Relaxed structures: Im-3m Na(111) on P-31c Ti3O(0001)

3 cells of Na(111) on 4 of Ti3O(0001), with [11-2] along [11-20]; the film is strained by +0.1% and +0.1% in the plane and +0.3% along its normal. The learned potential PET-MAD placed the film on the substrate, for up to three pairs of terminations. DFT then relaxed up to 6 Å on each side of the interface, with the rest of the substrate held and the rest of the film rigid, and the same atoms of each slab alone.

The interface (Na30O24Ti72), relaxed in r2SCAN+rVV10:
126
Lattice="10.2539 0 0 -5.127 8.8802 0 0 0 38.4" pbc="T T F"
O 2.557 1.48 6.745
O 7.684 1.48 6.745
O 2.559 4.439 6.746
O 7.686 4.439 6.746
O -0.006 5.92 6.745
O 5.121 5.92 6.745
O -0.005 8.879 6.746
O 5.122 8.879 6.746
Ti 3.449 0.066 7.693
Ti 8.576 0.066 7.693
Ti 0.888 1.416 7.693
Ti 6.015 1.416 7.693
Ti 3.342 2.962 7.691
Ti 8.469 2.962 7.691
Ti 0.886 4.506 7.693
Ti 6.013 4.506 7.693
Ti -1.675 5.856 7.693
Ti 3.452 5.856 7.693
Ti 0.779 7.402 7.691
Ti 5.905 7.402 7.691
Ti -0.831 1.481 9.957
Ti 4.296 1.481 9.957
Ti 1.696 2.976 9.955
Ti 6.823 2.976 9.955
Ti -0.865 4.416 9.954
Ti 4.262 4.416 9.954
Ti -3.394 5.921 9.957
Ti 1.732 5.921 9.957
Ti -0.867 7.416 9.955
Ti 4.26 7.416 9.955
Ti -3.429 8.856 9.954
Ti 1.698 8.856 9.954
O 0.001 2.959 11.193
O 5.127 2.959 11.193
O 2.562 4.439 11.186
O 7.689 4.439 11.186
O -2.563 7.399 11.193
O 2.564 7.399 11.193
O -0.002 8.879 11.186
O 5.125 8.879 11.186
Ti 0.827 1.482 12.446
Ti 5.953 1.482 12.446
Ti -1.693 2.983 12.446
Ti 3.434 2.983 12.446
Ti 0.866 4.415 12.446
Ti 5.993 4.415 12.446
Ti -1.737 5.923 12.446
Ti 3.39 5.923 12.446
Ti -4.257 7.423 12.446
Ti 0.87 7.423 12.446
Ti -1.697 8.855 12.446
Ti 3.43 8.855 12.446
Ti 1.696 0.029 14.661
Ti 6.821 0.028 14.661
Ti 4.26 1.458 14.661
Ti 9.386 1.458 14.659
Ti 1.741 2.959 14.659
Ti 6.867 2.956 14.66
Ti -0.869 4.467 14.662
Ti 4.257 4.471 14.659
Ti 1.694 5.898 14.659
Ti 6.821 5.897 14.659
Ti -0.822 7.399 14.66
Ti 4.306 7.399 14.659
O 0 0 15.91
O 5.124 0.002 15.911
O 2.566 1.48 15.906
O 7.693 1.479 15.907
O 2.56 4.445 15.91
O 7.686 4.441 15.908
O 0.003 5.917 15.907
O 5.128 5.921 15.908
Ti 3.428 0.029 17.172
Ti 8.561 0.022 17.163
Ti 0.873 1.45 17.164
Ti 6.005 1.446 17.177
Ti 3.383 2.963 17.161
Ti 8.503 2.966 17.17
Ti 0.87 4.46 17.178
Ti 5.991 4.46 17.166
Ti -1.693 5.889 17.161
Ti 3.431 5.899 17.167
Ti 0.815 7.398 17.165
Ti 5.952 7.399 17.175
Ti 9.388 1.493 19.328
Ti 4.26 4.447 19.335
Ti -0.87 7.403 19.333
Ti 1.704 0.006 19.371
Ti 4.276 1.5 19.351
Ti 1.719 2.93 19.356
Ti 6.822 2.966 19.372
Ti -0.853 4.445 19.355
Ti -3.404 5.901 19.35
Ti 1.705 5.941 19.367
Ti 4.268 7.404 19.354
Ti 1.724 8.85 19.358
Na 6.042 1.312 22.223
Na 2.687 1.418 22.235
Na 0.918 4.284 22.222
Na -2.441 4.381 22.235
Na 6.038 7.237 22.224
Na 2.692 7.337 22.239
Na -0.662 1.288 22.335
Na 4.463 4.246 22.342
Na -0.659 7.207 22.336
Na 7.75 2.406 25.044
Na 2.627 5.37 25.049
Na -2.501 8.323 25.044
Na 0.931 2.404 25.803
Na 6.059 5.362 25.808
Na 0.932 8.324 25.808
Na 4.348 2.4 27.056
Na -0.779 5.36 27.056
Na 4.348 8.32 27.056
Na 7.766 2.399 28.304
Na 2.639 5.359 28.304
Na -2.488 8.319 28.304
Na 0.932 2.401 29.605
Na 6.059 5.361 29.605
Na 0.932 8.321 29.605
Na 4.354 2.405 30.59
Na -0.773 5.365 30.59
Na 4.354 8.325 30.59
Na 7.778 2.405 31.775
Na 2.651 5.365 31.775
Na -2.476 8.325 31.775

The strained slab of Im-3m Na(111) alone (Na30), relaxed in r2SCAN+rVV10:
30
Lattice="10.2539 0 0 -5.127 8.8802 0 0 0 24" pbc="T T F"
Na 7.766 2.386 6.723
Na 2.659 5.362 6.721
Na -2.48 8.345 6.723
Na 0.926 2.414 7.996
Na 6.07 5.371 7.983
Na 0.927 8.318 8.003
Na 4.352 2.404 8.898
Na -0.778 5.359 8.901
Na 4.351 8.32 8.897
Na 7.768 2.394 10.232
Na 2.642 5.358 10.232
Na -2.485 8.318 10.232
Na 0.932 2.392 11.525
Na 6.058 5.352 11.518
Na 0.932 8.313 11.528
Na 4.352 2.391 12.56
Na -0.775 5.351 12.56
Na 4.352 8.312 12.56
Na 7.769 2.391 13.808
Na 2.643 5.351 13.808
Na -2.484 8.311 13.808
Na 0.935 2.392 15.109
Na 6.062 5.352 15.109
Na 0.935 8.312 15.109
Na 4.357 2.397 16.094
Na -0.77 5.357 16.094
Na 4.357 8.317 16.094
Na 7.781 2.397 17.279
Na 2.654 5.357 17.279
Na -2.473 8.317 17.279

The interface (Na30O24Ti72), relaxed in r2SCAN+rVV10:
126
Lattice="10.2539 0 0 -5.127 8.8802 0 0 0 38.4" pbc="T T F"
O 5.123 0.002 6.586
O 10.25 0.002 6.586
O 2.559 4.442 6.586
O 7.686 4.442 6.586
Ti 3.476 0 7.589
Ti 8.603 0 7.589
Ti 0.823 1.426 7.595
Ti 5.95 1.426 7.595
Ti 3.38 3.015 7.592
Ti 8.507 3.015 7.592
Ti 0.913 4.44 7.589
Ti 6.04 4.44 7.589
Ti -1.74 5.866 7.595
Ti 3.386 5.866 7.595
Ti 0.817 7.455 7.592
Ti 5.944 7.455 7.592
Ti -0.832 1.477 9.8
Ti 4.295 1.477 9.8
Ti 1.698 2.977 9.798
Ti 6.825 2.977 9.798
Ti -0.869 4.414 9.8
Ti 4.258 4.414 9.8
Ti -3.395 5.917 9.8
Ti 1.732 5.917 9.8
Ti -0.866 7.417 9.798
Ti 4.261 7.417 9.798
Ti -3.432 8.854 9.8
Ti 1.695 8.854 9.8
O 5.124 -0.001 11.031
O 10.251 -0.001 11.031
O 0.001 2.958 11.04
O 5.128 2.958 11.04
O 2.561 4.439 11.031
O 7.688 4.439 11.031
O -2.563 7.399 11.04
O 2.564 7.399 11.04
Ti 0.827 1.482 12.292
Ti 5.953 1.482 12.292
Ti -1.693 2.983 12.292
Ti 3.434 2.983 12.292
Ti 0.866 4.415 12.292
Ti 5.993 4.415 12.292
Ti -1.737 5.923 12.292
Ti 3.39 5.923 12.292
Ti -4.257 7.423 12.292
Ti 0.87 7.423 12.292
Ti -1.697 8.855 12.292
Ti 3.43 8.855 12.292
Ti 1.697 0.025 14.51
Ti 6.824 0.025 14.51
Ti 4.257 1.457 14.51
Ti 9.383 1.457 14.51
Ti 1.737 2.958 14.51
Ti 6.864 2.958 14.51
Ti -0.866 4.465 14.51
Ti 4.261 4.465 14.51
Ti 1.693 5.897 14.51
Ti 6.82 5.897 14.51
Ti -0.827 7.398 14.51
Ti 4.3 7.398 14.51
O 5.126 0 15.762
O 2.567 1.481 15.759
O 7.691 1.475 15.76
O -2.564 4.444 15.761
O 2.565 4.439 15.761
O -0.003 5.921 15.76
O 5.127 5.919 15.762
O 5.122 8.879 15.761
Ti 3.436 0.03 17.024
Ti 8.553 0.015 17.034
Ti 6 1.449 17.023
Ti 0.865 1.465 17.003
Ti 3.401 2.961 17.029
Ti 8.526 2.961 17.005
Ti 0.864 4.458 17.008
Ti 6 4.469 17.025
Ti -1.7 5.907 17.029
Ti 3.435 5.89 17.025
Ti 0.819 7.4 17.023
Ti 5.944 7.402 17.024
Ti -0.83 1.529 19.21
Ti 4.315 1.528 19.225
Ti 1.66 2.958 19.211
Ti 6.819 2.955 19.17
Ti -0.83 4.402 19.214
Ti 4.323 4.402 19.223
Ti 1.716 5.941 19.173
Ti -3.406 5.986 19.224
Ti -0.916 7.417 19.223
Ti 4.211 7.378 19.229
Ti 1.72 8.821 19.223
Ti -3.407 8.868 19.167
O 0.001 2.963 20.224
O 5.172 2.962 20.279
O -2.589 7.446 20.276
O 2.54 7.369 20.284
Na 3.495 2.985 21.913
Na -1.755 6.02 21.921
Na 3.357 8.841 21.915
Na 6.649 3.031 22.188
Na 1.769 6.118 22.195
Na -3.337 8.755 22.18
Na -0.01 2.997 22.492
Na 5.111 0.07 23.486
Na 5.098 5.985 23.479
Na 8.631 0.312 25.104
Na 3.135 3.079 25.11
Na -1.628 5.812 25.121
Na 6.631 3.061 25.97
Na 1.751 6.179 25.971
Na -3.375 8.851 25.953
Na 5.086 0.114 27.268
Na -0.041 3.074 27.268
Na 5.086 6.034 27.268
Na 8.504 0.113 28.516
Na 3.377 3.074 28.516
Na -1.75 6.034 28.516
Na 1.669 0.115 29.817
Na 6.796 3.075 29.817
Na 1.669 6.035 29.817
Na 5.092 0.119 30.802
Na -0.035 3.079 30.802
Na 5.092 6.039 30.802
Na 8.516 0.119 31.987
Na 3.389 3.079 31.987
Na -1.738 6.039 31.987

The interface (Na30O24Ti72), relaxed in r2SCAN+rVV10:
126
Lattice="10.2539 0 0 -5.127 8.8802 0 0 0 38.4" pbc="T T F"
Ti 0.845 1.479 7.065
Ti 5.971 1.479 7.065
Ti -1.706 2.955 7.059
Ti 3.421 2.955 7.059
Ti 0.845 4.431 7.062
Ti 5.971 4.431 7.062
Ti -1.719 5.919 7.065
Ti 3.408 5.919 7.065
Ti -4.27 7.395 7.059
Ti 0.857 7.395 7.059
Ti -1.719 8.871 7.062
Ti 3.408 8.871 7.062
Ti 1.692 0.023 9.249
Ti 6.819 0.023 9.249
Ti 1.74 2.958 9.248
Ti 6.867 2.958 9.248
Ti -0.872 4.463 9.249
Ti 4.255 4.463 9.249
Ti -0.823 7.397 9.248
Ti 4.304 7.397 9.248
Ti 4.253 1.448 9.251
Ti 9.38 1.448 9.251
Ti 1.69 5.888 9.251
Ti 6.817 5.888 9.251
O 2.56 1.478 10.482
O 7.688 1.478 10.482
O 2.562 4.438 10.482
O 7.689 4.438 10.482
O -0.003 5.918 10.482
O 5.124 5.918 10.482
O -0.002 8.879 10.482
O 5.125 8.879 10.482
Ti 3.431 0.025 11.742
Ti 8.558 0.025 11.742
Ti 0.87 1.452 11.742
Ti 5.997 1.452 11.742
Ti 3.386 2.959 11.742
Ti 8.513 2.959 11.742
Ti 0.868 4.465 11.742
Ti 5.995 4.465 11.742
Ti -1.694 5.892 11.742
Ti 3.433 5.892 11.742
Ti 0.823 7.399 11.742
Ti 5.95 7.399 11.742
Ti -0.827 1.482 13.949
Ti 4.3 1.482 13.949
Ti 1.693 2.983 13.949
Ti 6.82 2.983 13.949
Ti -0.866 4.415 13.949
Ti 4.261 4.415 13.949
Ti -3.39 5.923 13.949
Ti 1.737 5.923 13.949
Ti -0.87 7.423 13.949
Ti 4.256 7.423 13.949
Ti -3.43 8.855 13.949
Ti 1.697 8.855 13.949
O 0.001 0 15.2
O 5.127 0.001 15.2
O 0 2.961 15.2
O 5.125 2.959 15.2
O -2.563 4.44 15.199
O 2.563 4.439 15.199
O -2.565 7.401 15.2
O 2.562 7.401 15.198
Ti 0.835 1.482 16.458
Ti 5.959 1.481 16.466
Ti -1.699 2.984 16.458
Ti 3.426 2.974 16.457
Ti 0.868 4.42 16.465
Ti 5.999 4.417 16.458
Ti -1.738 5.918 16.458
Ti 3.393 5.922 16.456
Ti -4.263 7.42 16.466
Ti 0.866 7.421 16.457
Ti -1.699 8.864 16.457
Ti 3.432 8.859 16.458
Ti 9.37 1.432 18.641
Ti 4.241 4.488 18.635
Ti -0.799 7.399 18.639
Ti 1.671 0.07 18.689
Ti 6.804 0.054 18.676
Ti 4.227 1.414 18.691
Ti 1.785 2.954 18.69
Ti 6.915 2.959 18.69
Ti -0.895 4.507 18.688
Ti 6.796 5.849 18.692
Ti 1.677 5.869 18.675
Ti 4.332 7.397 18.675
O 10.234 0.009 19.742
O 2.56 1.481 19.732
O 7.704 1.469 19.748
O -2.562 4.443 19.723
O 2.579 4.461 19.74
O 0.005 5.944 19.746
O 5.103 5.916 19.746
O 0.006 8.863 19.743
Na 6.009 1.425 21.339
Na 0.887 4.498 21.333
Na 5.907 7.402 21.34
Na 9.22 1.18 21.59
Na 4.116 4.714 21.582
Na -0.517 7.402 21.593
Na 2.565 1.477 22.062
Na -2.555 4.437 22.052
Na 2.588 7.35 23.335
Na 5.942 1.566 24.504
Na 0.765 4.134 24.485
Na -3.982 7.257 24.487
Na 4.249 4.416 25.295
Na -0.683 7.291 25.349
Na 9.421 1.239 25.364
Na 2.625 1.351 26.628
Na 7.752 4.311 26.628
Na 2.625 7.272 26.628
Na 6.043 1.351 27.877
Na 0.916 4.311 27.877
Na 6.043 7.271 27.877
Na 9.462 1.353 29.177
Na 4.335 4.312 29.177
Na -0.792 7.273 29.177
Na 2.631 1.357 30.163
Na 7.758 4.317 30.163
Na 2.631 7.277 30.163
Na 6.054 1.357 31.348
Na 0.927 4.317 31.348
Na -4.199 7.277 31.348
